Computed properties of Co2Pt7 (Fmmm)

The starting structure is a guess, made by putting other elements into another crystal's structure, and relaxing or resizing it with learned potentials.

Method
We optimised the atoms and lattice with plane-wave PBEsol in our DFT code, keeping the symmetry. For comparison we relaxed it with the hybrid HSE06 (our DFT code) and the machine-learned potential PET-OMat-S.

Computing times, on virtual CPUs of a shared AMD EPYC server
Method | k-points | One run
PBEsol (our DFT code) | 9×9×9 | 80 s on 2 CPUs
r2SCAN (our DFT code) | 9×9×9 | 91 s on 2 CPUs
HSE06 (our DFT code) | 9×9×9 | 2.1 min on 16 CPUs
PET-OMat-S | n/a | under 1 s on 1 CPU
PBEsol+DMFT (w2dynamics) | 10×10×10 | not given
One run is the wall time to compute the 9-atom cell from scratch, at fixed geometry with those k-points, plus any analysis of its bands, orbitals and charges, which differs between methods. DMFT's k-points and times are for primitive cells, which can have fewer atoms, and one run covers its bands and all the iterations of its loop.

HSE06 tends to make a metal's bands too wide and its moments too large, so a GGA is often nearer to measurement. The density of states is a broadened average over interpolated bands, and can be 20% or more from the value at the Fermi level itself. Bulk Co2Pt7 was computed with parallel spins. At its relaxed geometry under PBEsol, the lower of two antiparallel starts ends within 15 meV per magnetic atom, so the true order is left open.

Structure
data_Co2Pt7
_symmetry_space_group_name_H-M 'Fmmm'
_symmetry_Int_Tables_number 69
_cell_length_a 3.827
_cell_length_b 11.538
_cell_length_c 11.561
_cell_angle_alpha 90
_cell_angle_beta 90
_cell_angle_gamma 90
loop_
_atom_site_label
_atom_site_fract_x
_atom_site_fract_y
_atom_site_fract_z
Co1 0 0 0.3275
Pt1 0 0 0
Pt2 0 0.3366 0
Pt3 0 0.1594 0.1691

Properties
Property | PBEsol | HSE06 | PET-OMat-S
Formation energy (eV/atom) | −0.063 | −0.345 | −0.082
Spin moment per atom (μB) | 0.68 | 0.67 | n/a
Volume per atom (Å³) | 14.18 | 14.69 | 14.72
Bulk modulus (GPa) | 271 | n/a | 215
Density of states at E_F (states/eV per atom) | 1.03 | 0.46 | n/a
Shear modulus (GPa) | 109 | n/a | 80

It has no band gap in PBEsol, and the states at the Fermi level are mainly Pt d and Co d. It has none in HSE06 either. SCAN+rVV10 in the program VASP has no result, as it failed a test of convergence. Dynamical mean-field theory (PBEsol+DMFT in w2dynamics; U = 7.3 eV and J = 0.88 eV on Co d) describes the paramagnet at 600 K. Such results depend on U and J. The paramagnet is a metal whose quasiparticles are damped, so its mass enhancement is rough. It has a mass enhancement of 2.6 and unscreened d moments of up to 1.6 μB.

Stability
At 0 K, PBEsol finds no imaginary vibration at the zone centre, though r2SCAN in our DFT code finds it unstable, with imaginary vibration at the zone centre (down to 166i cm⁻¹).